Relaxed structures from a DFT study of the reaction Si-O + H2 → Si-H + H-O of one molecule with one Si-O bond in amorphous silicon oxycarbide with 9% C and no H (modelled as Si42C10O64)

They can include metastable forms, forms that only their symmetry keeps from distorting, and reference structures, such as a clean host or a free molecule. Many lattices were held, and may come from another functional. Learned potentials proposed many of the starting structures, and made any amorphous part.

A cell of the film with the gas or its products, at a minimum along the reaction's path (10 C, 2 H, 64 O and 42 Si atoms), relaxed in r2SCAN+rVV10:
118
Lattice="11.4653 -0.0098 0.0348 -0.0104 11.7536 -0.1837 0.0364 -0.1831 11.8966" pbc="T T T"
Si 11.255 8.841 -0.051
Si 0.855 6.236 -0.015
O 1.063 7.844 0.022
Si 8.115 8.565 0.163
O 3.339 0.581 0.334
Si 5.295 9.435 0.301
Si 2.536 3.925 0.381
O 0.174 10.299 0.463
Si 5.561 3.91 0.646
O 9.244 5.389 0.577
O 1.112 3.305 0.874
Si 8.701 3.922 1.002
C 9.779 8.223 1.001
O 3.902 9.2 1.149
C 6.9 9.467 1.261
C 3.883 3.897 1.643
Si 9.972 6.436 1.586
C 7.863 1.119 1.723
C 0.258 5.851 1.719
C 7.015 4.043 1.831
Si 3.122 0.175 1.9
Si 0.152 3.93 2.05
O 4.107 6.749 1.985
Si 0.35 10.853 1.958
O 11.152 0.558 2.07
Si 7.476 11.135 2.055
C 9.925 3.207 2.173
O 1.934 10.943 2.188
O 9.063 10.774 2.252
O 4.535 11.382 2.251
Si 9.776 1.338 2.419
O 6.781 6.826 2.532
Si 3.737 8.259 2.463
Si 9.62 9.275 2.565
O 2.827 1.521 2.696
Si 6.951 2.437 2.787
Si 3.881 5.367 2.801
Si 6.852 8.42 2.779
O 2.139 8.084 2.911
O 11.127 9.747 3.038
Si 3.895 2.655 3.081
O 9.339 6.177 3.076
O 5.417 2.086 3.234
Si 6.722 5.335 3.178
Si 1.218 6.693 3.171
O 0.823 3.524 3.494
O 8.372 8.687 3.47
O 6.711 11.252 3.53
O 5.207 4.984 3.641
C 5.225 8.923 3.588
Si 5.151 10.755 3.606
Si 9.423 3.108 3.995
C 2.475 5.648 4.024
O 9.88 1.524 4.095
O 7.798 2.867 4.126
O 0.029 6.755 4.32
O 3.247 3.131 4.522
Si 10.069 5.983 4.527
Si 1.875 4.022 4.622
O 7.41 5.4 4.651
O 10.016 4.36 4.848
O 4.162 11.196 4.818
O 4.584 6.944 5.169
Si 5.476 8.248 5.286
Si 3.072 6.571 5.507
O 9.322 6.711 5.749
O 6.941 7.757 5.758
Si 7.741 6.358 5.909
O 2.147 7.875 5.921
O 1.129 4.065 6.08
Si 4.129 10.622 6.339
O 4.96 9.238 6.435
O 3.377 5.738 6.878
O 2.664 10.27 6.934
O 5.011 -0.069 7.319
O 7.497 5.571 7.284
Si 1.975 8.824 7.26
H 9.857 1.136 7.73
Si 0.89 4.425 7.652
O 0.455 9.142 7.728
H 9.489 1.67 8.098
O 1.247 5.972 8.078
O 10.829 4.511 8.245
Si 2.818 6.338 8.285
O 2.823 7.962 8.406
O 1.903 3.463 8.496
O 10.289 7.266 8.553
O 9.476 10.014 8.65
Si 5.789 0.02 8.705
O 6.615 1.403 8.73
Si 10.654 8.841 8.758
O 6.865 10.597 8.819
O 4.571 3.048 8.894
Si 7.459 5.314 8.876
O 7.012 3.836 9.298
Si 10.424 5.782 9.251
Si 3.221 3.747 9.408
O 3.448 5.387 9.425
O 6.362 6.359 9.459
Si 5.996 2.638 9.581
O 8.884 5.479 9.606
Si 8.255 10.496 9.674
O 4.552 0.175 9.766
O 11.085 8.929 10.294
O 11.356 5.757 10.623
O 8.249 9.245 10.698
O 8.294 0.132 10.79
O 3.017 3.071 10.872
Si 6.079 6.56 11.038
O 5.234 7.949 11.194
Si 4.757 0.437 11.354
C 5.904 2.027 11.42
O 5.433 10.737 11.546
O 8.624 2.727 11.6
O 5.542 5.114 11.617
O 7.491 6.938 11.74
Si 7.72 1.36 11.771
O 2.3 5.289 11.799

A cell of the film with the gas or its products, at a minimum along the reaction's path (10 C, 2 H, 64 O and 42 Si atoms), relaxed in r2SCAN+rVV10:
118
Lattice="11.4653 -0.0098 0.0348 -0.0104 11.7536 -0.1837 0.0364 -0.1831 11.8966" pbc="T T T"
Si 0.877 6.247 -0.043
Si 7.586 1.814 0.055
Si 8.115 8.684 0.064
O 0.16 10.361 0.232
O 3.352 0.695 0.306
Si 5.31 9.506 0.271
Si 2.56 3.995 0.367
O 9.23 5.552 0.603
Si 5.552 4.015 0.665
O 1.113 3.417 0.847
C 9.771 8.349 0.91
Si 8.681 4.108 1.065
O 3.928 9.242 1.125
C 6.92 9.57 1.212
C 3.891 3.959 1.647
Si 9.999 6.592 1.576
C 0.286 5.972 1.706
Si 0.312 10.949 1.73
C 7.832 1.282 1.824
Si 3.111 0.264 1.855
O 11.085 0.648 1.885
C 7 4.159 1.89
Si 0.159 4.044 2.026
O 4.127 6.802 1.983
O 1.884 11.041 2.007
Si 7.449 11.259 2.047
C 9.928 3.34 2.168
O 9.038 10.91 2.228
O 4.489 11.442 2.259
Si 9.767 1.46 2.382
Si 3.775 8.318 2.45
O 6.791 6.925 2.527
Si 9.614 9.405 2.465
O 2.828 1.591 2.688
Si 6.879 8.524 2.737
Si 3.887 5.421 2.795
Si 6.96 2.571 2.887
O 2.178 8.163 2.898
O 11.141 9.862 2.857
Si 3.905 2.714 3.083
O 9.386 6.337 3.075
Si 6.71 5.455 3.206
Si 1.255 6.782 3.167
O 5.428 2.175 3.295
O 8.403 8.797 3.408
O 0.838 3.595 3.451
O 6.678 11.328 3.524
C 5.246 8.994 3.571
Si 5.121 10.821 3.61
O 5.203 5.062 3.663
Si 9.474 3.221 3.996
C 2.489 5.692 4.005
O 9.947 1.634 4.054
O 7.852 2.991 4.198
O 0.079 6.87 4.321
O 3.26 3.183 4.518
Si 10.114 6.113 4.52
Si 1.882 4.056 4.598
O 7.433 5.531 4.658
O 10.066 4.487 4.834
O 4.123 11.227 4.833
O 4.662 6.99 5.166
Si 5.514 8.321 5.272
Si 3.157 6.568 5.471
O 9.37 6.834 5.745
O 6.988 7.873 5.766
Si 7.793 6.478 5.919
O 2.233 7.862 5.876
O 1.137 3.972 6.048
O 4.972 9.29 6.426
Si 4.109 10.653 6.359
O 3.449 5.688 6.809
O 2.667 10.226 6.987
Si 2.017 8.744 7.239
O 4.98 -0.015 7.335
O 7.585 5.663 7.285
Si 0.96 4.226 7.642
O 0.456 8.929 7.623
O 1.326 5.759 8.059
O 9.19 9.023 8.113
Si 2.866 6.216 8.232
O 10.935 4.174 8.333
O 2.015 3.27 8.427
O 2.828 7.839 8.38
O 10.557 6.827 8.492
Si 10.649 8.416 8.546
O 6.828 10.451 8.626
Si 5.827 -0.029 8.695
O 6.72 1.318 8.83
O 4.603 2.89 8.881
Si 7.499 5.308 8.856
H 9.203 11.214 9.047
Si 8.343 10.029 9.103
O 6.969 3.832 9.168
Si 10.498 5.439 9.311
Si 3.278 3.637 9.376
O 3.533 5.27 9.357
O 6.441 6.382 9.456
Si 6.042 2.606 9.581
O 8.923 5.311 9.62
O 4.615 0.182 9.777
O 10.874 8.885 10.085
H 8.549 0.629 10.201
O 8.221 9.298 10.549
O 11.4 5.489 10.682
O 3.025 3.09 10.88
Si 6.104 6.635 11.018
O 8.228 0.402 11.085
O 5.256 8.03 11.14
Si 4.781 0.517 11.355
C 5.868 2.155 11.458
O 8.53 2.968 11.649
O 5.561 5.207 11.627
Si 11.221 8.712 11.648
O 5.431 10.827 11.579
O 7.501 7.036 11.721
O 1.006 7.676 11.677
O 2.366 5.372 11.8

A cell of the film after the reaction (10 C, 2 H, 64 O and 42 Si atoms), relaxed in r2SCAN+rVV10:
118
Lattice="11.4653 -0.0098 0.0348 -0.0104 11.7536 -0.1837 0.0364 -0.1831 11.8966" pbc="T T T"
Si 0.881 6.257 -0.042
Si 7.588 1.803 0.068
Si 8.11 8.675 0.06
O 0.139 10.369 0.227
O 3.352 0.701 0.303
Si 5.306 9.5 0.266
Si 2.559 3.997 0.366
O 9.233 5.545 0.598
Si 5.55 4.008 0.666
O 1.111 3.419 0.845
C 9.767 8.344 0.904
Si 8.682 4.103 1.064
O 3.926 9.238 1.121
C 6.917 9.569 1.206
C 3.889 3.955 1.648
Si 9.998 6.588 1.571
C 0.286 5.973 1.705
Si 0.305 10.949 1.727
C 7.832 1.284 1.839
Si 3.108 0.263 1.851
O 11.081 0.65 1.897
C 6.999 4.157 1.889
Si 0.158 4.045 2.026
O 4.125 6.798 1.982
O 1.88 11.038 1.991
Si 7.448 11.259 2.048
C 9.927 3.342 2.173
O 9.036 10.905 2.227
O 4.486 11.438 2.254
Si 9.765 1.463 2.393
Si 3.774 8.316 2.447
O 6.786 6.924 2.525
Si 9.611 9.4 2.461
O 2.826 1.585 2.691
Si 6.875 8.522 2.732
Si 3.886 5.419 2.795
Si 6.958 2.572 2.894
O 2.178 8.163 2.896
O 11.14 9.855 2.851
Si 3.902 2.711 3.084
O 9.385 6.335 3.07
Si 6.708 5.454 3.205
Si 1.254 6.784 3.165
O 5.426 2.174 3.299
O 8.399 8.792 3.404
O 0.838 3.597 3.451
O 6.675 11.323 3.524
C 5.243 8.992 3.567
Si 5.117 10.819 3.605
O 5.203 5.058 3.662
Si 9.472 3.228 4.001
C 2.488 5.695 4.006
O 9.945 1.641 4.065
O 7.85 2.999 4.203
O 0.077 6.877 4.318
O 3.257 3.183 4.517
Si 10.112 6.12 4.517
Si 1.881 4.059 4.598
O 7.43 5.538 4.658
O 10.066 4.495 4.837
O 4.12 11.229 4.828
O 4.665 6.987 5.163
Si 5.512 8.322 5.27
Si 3.158 6.572 5.47
O 9.367 6.846 5.738
O 6.985 7.879 5.771
Si 7.793 6.484 5.919
O 2.239 7.87 5.875
O 1.138 3.981 6.049
O 4.964 9.29 6.421
Si 4.109 10.659 6.355
O 3.449 5.694 6.81
O 2.668 10.237 6.988
Si 2.022 8.751 7.237
O 4.986 -0.012 7.328
O 7.593 5.666 7.285
Si 0.968 4.235 7.643
O 0.46 8.937 7.621
O 1.329 5.768 8.064
O 9.197 9.037 8.102
Si 2.87 6.224 8.234
O 10.943 4.181 8.335
O 2.028 3.281 8.424
O 2.833 7.848 8.379
O 10.553 6.832 8.473
Si 10.651 8.42 8.539
O 6.82 10.445 8.625
Si 5.826 -0.029 8.693
O 6.727 1.312 8.837
O 4.617 2.901 8.889
Si 7.507 5.306 8.856
Si 8.335 10.023 9.098
H 9.185 11.218 9.057
O 6.992 3.823 9.166
Si 10.503 5.451 9.306
Si 3.289 3.646 9.377
O 3.54 5.28 9.358
O 6.441 6.372 9.456
Si 6.056 2.605 9.586
O 8.93 5.321 9.622
O 4.612 0.186 9.771
O 10.875 8.876 10.081
H 8.572 0.562 10.248
O 8.215 9.275 10.536
O 11.404 5.513 10.677
O 3.027 3.097 10.878
Si 6.099 6.625 11.017
O 8.228 0.367 11.132
O 5.253 8.023 11.136
Si 4.78 0.515 11.351
C 5.873 2.148 11.461
O 5.555 5.197 11.623
Si 11.217 8.713 11.646
O 5.421 10.82 11.569
O 8.536 2.953 11.653
O 7.493 7.025 11.728
O 1.011 7.688 11.689
O 2.367 5.376 11.801

A cell of the film with the gas or its products, at a minimum along the reaction's path (10 C, 2 H, 64 O and 42 Si atoms), relaxed in r2SCAN+rVV10:
118
Lattice="11.5211 0.0333 0.2848 0.0338 11.5168 0.5109 0.2905 0.5199 11.7174" pbc="T T T"
O 0.229 8.859 0.517
Si 11.044 0.75 0.644
Si 7.898 7.44 0.691
O 4.857 2.681 0.886
C 4.277 5.543 0.907
O 9.707 1.362 1.364
O 1.604 4.478 1.442
Si 0.394 3.353 1.538
O 6.949 4.533 1.546
O 11.34 6.456 1.478
O 2.699 1.275 1.635
O 6.594 7.121 1.609
O 8.771 8.444 1.637
Si 9.957 5.621 1.659
Si 5.863 5.73 1.911
O 10.45 4.12 1.998
Si 0.506 9.314 2.041
Si 3.971 2.169 2.138
Si 2.928 5.143 2.175
C 0.243 11.144 2.22
O 7.392 1.434 2.393
Si 1.471 0.678 2.566
O 1.962 8.865 2.568
Si 8.903 1.063 2.714
O 4.863 1.157 3.038
O 9.251 6.275 2.96
C 0.737 2.34 3.121
O 2.564 6.457 3.099
Si 9.186 7.907 3.14
C 3.556 3.686 3.194
O 5.522 5.631 3.49
Si 6.309 1.635 3.561
O 9.049 11.002 3.631
C 10.738 8.709 3.665
Si 2.445 7.936 3.81
O 6.289 3.191 3.909
Si 10.56 10.513 3.888
O 9.536 1.765 4.034
Si 2.075 3.216 4.138
Si 5.078 4.208 4.155
O 2.162 11.224 4.226
O 8.075 8.086 4.291
O 3.876 8.561 4.299
Si 10.879 2.386 4.668
O 1.382 4.574 4.729
O 6.786 0.846 4.85
O 10.413 3.873 5.152
O 2.542 2.212 5.34
O 11.282 10.851 5.316
Si 11.17 8.024 5.39
C 1.401 8.447 5.378
Si 1.334 10.362 5.357
O 10.991 6.408 5.455
O 3.583 6.484 5.727
O 5.875 7.738 5.684
Si 4.308 7.965 5.746
Si 7.356 8.316 5.7
O 5.025 4.32 5.763
Si 11.483 4.913 5.757
O 11.548 1.731 6.036
O 7.321 9.9 5.96
Si 1.538 1.376 6.303
Si 6.543 11.22 6.426
O 4.945 10.924 6.46
Si 4.151 5.288 6.68
O 10.318 8.611 6.68
C 1.908 11.082 6.926
O 0.243 4.58 7.046
O 8.045 7.588 6.966
Si 1.848 8.076 7.24
O 2.936 4.428 7.258
C 3.657 8.638 7.409
Si 3.687 10.572 7.428
O 4.989 6.069 7.821
Si 9.203 8.303 7.844
O 7.186 11.728 7.81
O 1.819 1.786 7.854
Si 1.554 4.954 7.922
O 1.623 6.584 7.856
H 8.569 4.466 8.081
O 0.853 8.972 8.228
H 7.867 4.525 8.326
Si 0.89 10.577 8.432
Si 4.621 7.474 8.567
O 8.671 9.663 8.564
O 3.947 11.582 8.731
Si 2.631 0.814 8.917
O 11.026 11.442 8.924
O 9.662 7.265 8.995
O 5.979 8.205 9.067
Si 7.811 10.955 9.08
O 1.545 4.217 9.346
Si 10.267 0.809 9.596
O 10.429 2.438 9.56
O 1.736 11.024 9.767
O 3.847 6.966 9.901
O 6.5 10.577 9.985
O 8.745 11.933 9.956
O 10.693 5.069 10.069
O 2.822 1.806 10.157
Si 10.242 6.608 10.353
Si 6.207 9.061 10.436
Si 2.178 3.285 10.518
Si 10.503 3.59 10.733
O 11.587 7.485 10.697
O 3.559 4.128 10.857
O 6.448 4.758 10.914
O 7.625 8.65 11.082
O 8.963 3.719 11.392
O 4.934 8.749 11.414
Si 3.959 7.41 11.465
C 0.562 2.971 11.581
Si 4.948 4.503 11.634
O 10.907 11.929 11.564
Si 7.91 4.913 11.761
O 2.413 7.7 11.834
Si 0.813 7.85 11.779
C 9.11 6.436 11.854

A cell of the film with the gas or its products, at a minimum along the reaction's path (10 C, 2 H, 64 O and 42 Si atoms), relaxed in r2SCAN+rVV10:
118
Lattice="11.5211 0.0333 0.2848 0.0338 11.5168 0.5109 0.2905 0.5199 11.7174" pbc="T T T"
O 0.241 8.904 0.504
Si 10.994 0.733 0.643
Si 8.009 7.459 0.665
O 4.785 2.659 0.797
C 4.249 5.503 0.804
O 6.875 4.486 1.038
O 9.666 1.318 1.375
Si 0.409 3.344 1.536
O 1.567 4.51 1.537
O 6.674 7.029 1.481
O 2.678 1.252 1.606
O 11.517 6.539 1.557
Si 5.884 5.649 1.676
Si 10.134 5.706 1.704
O 8.749 8.499 1.681
O 10.501 4.165 2
Si 0.508 9.328 2.043
Si 3.955 2.148 2.085
Si 2.945 5.148 2.157
C 0.225 11.148 2.22
O 7.372 1.34 2.367
Si 1.466 0.664 2.553
O 1.969 8.878 2.563
Si 8.884 1.023 2.731
O 4.841 1.132 2.987
O 9.336 6.313 2.968
C 0.743 2.319 3.107
O 2.652 6.479 3.075
C 3.577 3.674 3.152
Si 9.203 7.937 3.162
O 5.645 5.524 3.275
Si 6.289 1.579 3.52
C 10.762 8.721 3.667
O 9.05 10.975 3.686
O 6.318 3.141 3.836
Si 2.488 7.949 3.79
Si 10.575 10.515 3.907
O 9.529 1.76 4.028
Si 2.094 3.209 4.103
Si 5.13 4.191 4.055
O 2.172 11.21 4.204
O 8.11 8.063 4.331
O 3.916 8.588 4.282
Si 10.886 2.374 4.651
O 1.407 4.579 4.674
O 6.77 0.815 4.823
O 10.434 3.873 5.108
O 2.553 2.208 5.312
Si 1.362 10.347 5.343
O 11.308 10.849 5.328
O 11.014 6.405 5.428
Si 11.206 8.018 5.369
C 1.437 8.432 5.359
O 5.09 4.385 5.659
Si 11.509 4.908 5.707
O 3.605 6.5 5.685
O 5.909 7.715 5.684
Si 4.342 7.975 5.723
Si 7.391 8.294 5.737
O 11.562 1.729 6.023
O 7.34 9.878 5.988
Si 1.556 1.363 6.276
O 4.957 10.907 6.442
Si 6.552 11.204 6.418
Si 4.191 5.295 6.616
O 10.354 8.609 6.655
C 1.934 11.068 6.906
O 0.278 4.557 6.985
O 8.092 7.579 7.011
O 2.987 4.413 7.192
Si 1.881 8.043 7.217
C 3.685 8.632 7.385
Si 3.705 10.556 7.413
O 1.855 1.754 7.828
O 5.009 6.077 7.773
O 1.657 6.543 7.829
Si 9.273 8.317 7.849
O 7.195 11.735 7.792
Si 1.593 4.904 7.863
O 0.881 8.947 8.196
Si 0.917 10.551 8.405
Si 4.646 7.473 8.533
O 8.73 9.687 8.538
O 3.977 11.555 8.722
Si 2.656 0.783 8.897
O 11.056 11.419 8.903
O 9.803 7.332 9.021
O 6.028 8.166 9.041
Si 7.853 10.969 9.05
O 1.531 4.08 9.237
O 8.74 0.462 9.39
O 10.515 2.439 9.495
Si 10.304 0.815 9.556
O 1.76 10.991 9.743
O 3.827 7.019 9.857
H 6.309 4.669 9.982
O 10.783 5.094 10.03
O 6.568 10.547 9.969
O 2.81 1.772 10.147
O 5.404 4.369 10.135
H 7.637 5.386 10.275
Si 10.439 6.657 10.347
O 0.293 7.429 10.413
Si 6.306 9.022 10.401
Si 2.016 3.172 10.499
Si 10.615 3.587 10.671
O 7.743 8.61 11.017
O 3.091 4.123 11.184
O 9.143 3.725 11.396
Si 4.013 7.428 11.421
O 5.056 8.709 11.4
Si 4.625 4.412 11.536
O 10.892 11.926 11.542
C 0.503 2.931 11.571
Si 8.293 5.093 11.58
Si 0.936 7.911 11.804
C 9.39 6.552 11.902
O 2.53 7.852 11.868

A cell of the film after the reaction (10 C, 2 H, 64 O and 42 Si atoms), relaxed in r2SCAN+rVV10:
118
Lattice="11.5211 0.0333 0.2848 0.0338 11.5168 0.5109 0.2905 0.5199 11.7174" pbc="T T T"
O 0.243 8.899 0.511
Si 11.002 0.734 0.646
Si 8.019 7.455 0.669
O 4.777 2.664 0.779
C 4.25 5.509 0.82
O 6.88 4.494 1.028
O 9.676 1.318 1.379
Si 0.415 3.343 1.541
O 1.581 4.501 1.54
O 6.676 7.036 1.483
O 2.682 1.253 1.605
O 11.528 6.531 1.564
Si 5.898 5.647 1.674
Si 10.136 5.702 1.704
O 8.753 8.498 1.689
O 10.511 4.164 2.012
Si 0.513 9.325 2.048
Si 3.961 2.152 2.077
Si 2.952 5.148 2.166
C 0.233 11.146 2.224
O 7.381 1.339 2.369
Si 1.474 0.662 2.556
O 1.975 8.876 2.57
Si 8.893 1.023 2.733
O 4.851 1.132 2.971
O 9.346 6.31 2.976
C 0.752 2.315 3.111
O 2.658 6.476 3.092
C 3.588 3.671 3.157
Si 9.207 7.932 3.167
O 5.659 5.52 3.278
Si 6.295 1.574 3.518
C 10.766 8.72 3.673
O 9.058 10.974 3.689
O 6.326 3.134 3.848
Si 2.495 7.949 3.797
Si 10.582 10.515 3.912
O 9.537 1.755 4.034
Si 2.103 3.203 4.106
Si 5.142 4.189 4.056
O 2.182 11.208 4.208
O 8.109 8.053 4.335
O 3.927 8.581 4.292
Si 10.894 2.37 4.654
O 1.418 4.573 4.68
O 6.765 0.802 4.819
O 10.441 3.869 5.105
O 2.564 2.203 5.317
Si 1.371 10.346 5.348
O 11.318 10.847 5.332
O 11.025 6.404 5.424
Si 11.214 8.017 5.371
C 1.446 8.431 5.365
O 5.099 4.386 5.664
Si 11.514 4.906 5.702
O 3.617 6.501 5.713
O 5.915 7.699 5.72
Si 4.351 7.977 5.735
Si 7.4 8.283 5.746
O 11.571 1.727 6.027
O 7.343 9.868 5.989
Si 1.564 1.36 6.281
Si 6.559 11.196 6.42
O 4.964 10.893 6.454
Si 4.188 5.282 6.62
O 10.364 8.605 6.659
C 1.943 11.064 6.913
O 0.274 4.557 6.983
O 8.107 7.571 7.016
O 2.984 4.402 7.194
Si 1.882 8.04 7.224
C 3.689 8.623 7.399
Si 3.712 10.554 7.427
O 1.864 1.752 7.832
O 4.994 6.021 7.834
O 1.665 6.538 7.833
O 7.209 11.732 7.788
Si 1.585 4.899 7.863
Si 9.285 8.312 7.854
O 0.888 8.946 8.204
Si 0.923 10.551 8.413
Si 4.649 7.471 8.546
O 8.74 9.684 8.537
O 3.984 11.557 8.731
Si 2.661 0.785 8.906
O 11.063 11.421 8.908
O 9.819 7.334 9.027
O 6.035 8.153 9.042
Si 7.863 10.965 9.048
O 1.527 4.069 9.23
O 8.747 0.456 9.394
H 5.393 4.888 9.437
O 10.52 2.438 9.502
Si 10.309 0.816 9.562
O 1.767 10.991 9.75
O 3.853 6.989 9.876
O 10.795 5.095 10.036
O 6.572 10.539 9.956
O 2.817 1.779 10.153
O 5.579 4.375 10.239
H 7.655 5.436 10.238
Si 10.442 6.656 10.359
O 0.303 7.425 10.417
Si 6.318 9.016 10.402
Si 2.015 3.179 10.502
Si 10.605 3.591 10.679
O 7.753 8.614 11.023
O 3.095 4.157 11.149
O 9.14 3.735 11.397
Si 4.02 7.431 11.44
O 5.06 8.713 11.394
Si 4.628 4.43 11.535
Si 8.268 5.107 11.53
O 10.9 11.925 11.547
C 0.508 2.934 11.576
Si 0.939 7.906 11.81
C 9.398 6.551 11.91
O 2.535 7.862 11.865

A cell of the film with the gas or its products, at a minimum along the reaction's path (10 C, 2 H, 64 O and 42 Si atoms), relaxed in r2SCAN+rVV10:
118
Lattice="11.5211 0.0333 0.2848 0.0338 11.5168 0.5109 0.2905 0.5199 11.7174" pbc="T T T"
O 0.249 8.85 0.504
Si 11.067 0.742 0.629
Si 7.919 7.434 0.678
O 4.878 2.673 0.869
C 4.297 5.537 0.894
O 9.729 1.353 1.349
O 1.622 4.472 1.435
Si 0.415 3.345 1.525
O 6.968 4.524 1.534
O 11.36 6.449 1.465
O 2.721 1.266 1.62
Si 9.977 5.612 1.647
O 6.614 7.114 1.594
O 8.793 8.436 1.626
Si 5.883 5.722 1.897
O 10.47 4.111 1.983
Si 0.528 9.306 2.028
Si 3.994 2.16 2.121
Si 2.948 5.135 2.163
C 0.265 11.136 2.206
O 7.415 1.428 2.376
Si 1.493 0.669 2.551
O 1.984 8.857 2.556
Si 8.925 1.054 2.698
O 9.271 6.266 2.948
O 4.886 1.147 3.02
C 0.76 2.33 3.106
O 2.586 6.45 3.088
Si 9.208 7.898 3.128
C 3.579 3.677 3.179
Si 6.331 1.626 3.545
O 5.544 5.623 3.477
O 9.07 10.993 3.616
C 10.76 8.701 3.652
Si 2.467 7.929 3.798
O 6.31 3.181 3.898
Si 10.582 10.505 3.874
O 9.559 1.755 4.019
Si 2.098 3.206 4.122
Si 5.1 4.2 4.141
O 2.183 11.216 4.213
O 8.097 8.076 4.279
O 3.899 8.552 4.287
Si 10.903 2.378 4.652
O 1.407 4.565 4.713
O 6.809 0.832 4.83
O 10.44 3.868 5.128
O 2.565 2.202 5.325
Si 1.356 10.355 5.343
O 11.303 10.844 5.303
O 11.016 6.4 5.437
Si 11.193 8.017 5.376
C 1.424 8.44 5.365
O 5.049 4.314 5.749
Si 11.507 4.905 5.74
O 3.604 6.475 5.716
O 5.897 7.724 5.672
Si 4.33 7.955 5.734
Si 7.377 8.303 5.687
O 7.341 9.886 5.949
O 11.571 1.725 6.022
Si 1.56 1.369 6.289
O 4.966 10.918 6.447
Si 6.565 11.21 6.41
Si 4.171 5.277 6.668
O 10.34 8.6 6.666
C 1.93 11.074 6.913
O 0.263 4.571 7.028
O 8.068 7.573 6.952
O 2.953 4.417 7.241
Si 1.87 8.068 7.227
C 3.681 8.63 7.397
Si 3.709 10.564 7.415
O 1.841 1.779 7.84
O 5.006 6.057 7.813
O 1.643 6.576 7.842
Si 9.225 8.292 7.83
O 7.212 11.72 7.791
Si 1.574 4.945 7.905
O 0.876 8.965 8.216
H 5.604 2.394 8.357
Si 0.913 10.569 8.419
O 8.693 9.652 8.548
Si 4.641 7.463 8.556
H 5.747 3.05 8.682
O 3.969 11.575 8.717
Si 2.654 0.81 8.904
O 11.048 11.434 8.911
O 9.68 7.254 8.983
O 6.003 8.187 9.059
Si 7.833 10.944 9.063
O 1.563 4.21 9.331
O 10.444 2.429 9.548
Si 10.288 0.799 9.583
O 1.759 11.018 9.753
O 3.864 6.96 9.889
O 8.765 11.921 9.942
O 6.517 10.566 9.961
O 2.843 1.801 10.143
O 10.707 5.059 10.052
Si 10.263 6.599 10.341
Si 6.229 9.052 10.421
Si 2.198 3.279 10.503
Si 10.522 3.581 10.72
O 11.61 7.473 10.684
O 3.575 4.126 10.847
O 6.469 4.753 10.9
O 7.648 8.65 11.071
O 8.982 3.711 11.377
O 4.955 8.742 11.401
Si 3.979 7.403 11.453
C 0.583 2.964 11.566
Si 4.967 4.497 11.62
O 10.929 11.92 11.55
Si 7.929 4.906 11.75
C 9.131 6.429 11.841
O 2.433 7.692 11.825
Si 0.834 7.841 11.766

A cell of the film after the reaction (10 C, 2 H, 64 O and 42 Si atoms), relaxed in r2SCAN+rVV10:
118
Lattice="11.5211 0.0333 0.2848 0.0338 11.5168 0.5109 0.2905 0.5199 11.7174" pbc="T T T"
O 0.214 8.856 0.499
Si 10.965 0.693 0.635
Si 7.98 7.422 0.658
O 4.741 2.608 0.789
C 4.216 5.473 0.827
O 6.844 4.441 1.032
O 9.636 1.28 1.365
Si 0.381 3.302 1.529
O 1.555 4.452 1.514
O 6.645 6.991 1.477
O 2.643 1.209 1.602
O 11.493 6.489 1.55
Si 5.865 5.606 1.677
Si 10.101 5.664 1.692
O 8.721 8.456 1.681
O 10.476 4.125 1.995
Si 0.478 9.282 2.037
Si 3.92 2.102 2.085
Si 2.914 5.107 2.162
C 0.194 11.104 2.213
O 7.34 1.292 2.359
Si 1.432 0.62 2.549
O 1.939 8.834 2.56
Si 8.854 0.981 2.721
O 4.808 1.084 2.981
O 9.313 6.268 2.967
C 0.713 2.276 3.102
O 2.609 6.433 3.083
C 3.549 3.63 3.154
Si 9.174 7.89 3.159
O 5.626 5.477 3.278
Si 6.258 1.528 3.513
C 10.733 8.678 3.662
O 9.021 10.933 3.676
O 6.288 3.09 3.835
Si 2.454 7.907 3.79
Si 10.544 10.472 3.9
O 9.497 1.718 4.02
Si 2.063 3.163 4.101
Si 5.105 4.145 4.053
O 2.142 11.167 4.2
O 8.079 8.013 4.328
O 3.885 8.539 4.284
Si 10.854 2.33 4.644
O 1.375 4.534 4.667
O 6.734 0.763 4.815
O 10.4 3.829 5.1
O 2.521 2.164 5.312
Si 1.331 10.303 5.34
O 11.279 10.808 5.32
O 10.982 6.363 5.423
Si 11.173 7.978 5.363
C 1.406 8.388 5.357
O 5.064 4.335 5.66
Si 11.475 4.866 5.697
O 3.581 6.452 5.692
O 5.879 7.666 5.693
Si 4.313 7.93 5.726
Si 7.364 8.245 5.736
O 11.529 1.684 6.016
O 7.31 9.83 5.982
Si 1.522 1.316 6.273
O 4.927 10.853 6.445
Si 6.521 11.154 6.413
Si 4.164 5.245 6.615
O 10.317 8.575 6.64
C 1.904 11.021 6.904
O 0.244 4.512 6.973
O 8.066 7.531 7.008
O 2.958 4.366 7.196
Si 1.849 7.996 7.216
C 3.654 8.576 7.392
Si 3.674 10.505 7.417
O 1.82 1.707 7.824
O 4.99 6.002 7.791
O 1.627 6.496 7.826
Si 9.245 8.277 7.843
O 7.166 11.697 7.782
Si 1.555 4.858 7.854
O 0.849 8.901 8.192
Si 0.882 10.505 8.402
Si 4.634 7.419 8.536
O 8.696 9.648 8.528
O 3.943 11.512 8.721
Si 2.618 0.736 8.895
O 11.024 11.378 8.897
O 9.806 7.31 9.005
O 5.999 8.148 9.021
Si 7.821 10.928 9.042
O 1.485 4.025 9.221
O 10.477 2.399 9.491
H 7.153 4.931 9.5
Si 10.271 0.775 9.55
O 1.725 10.944 9.741
O 3.845 6.929 9.868
O 8.741 11.941 9.891
O 10.758 5.055 10.026
O 6.533 10.514 9.957
O 2.779 1.731 10.141
O 7.546 5.537 10.138
Si 10.397 6.617 10.34
H 5.47 4.409 10.38
Si 6.284 8.984 10.392
Si 1.985 3.136 10.487
Si 10.568 3.554 10.665
O 11.781 7.414 10.693
O 7.722 8.607 11.025
O 3.094 4.103 11.105
O 9.086 3.697 11.369
Si 3.994 7.385 11.425
O 5.03 8.668 11.388
Si 8.236 5.073 11.543
O 10.862 11.886 11.535
C 0.474 2.894 11.564
Si 4.607 4.392 11.555
O 2.503 7.812 11.842
Si 0.907 7.863 11.795
C 9.354 6.512 11.898
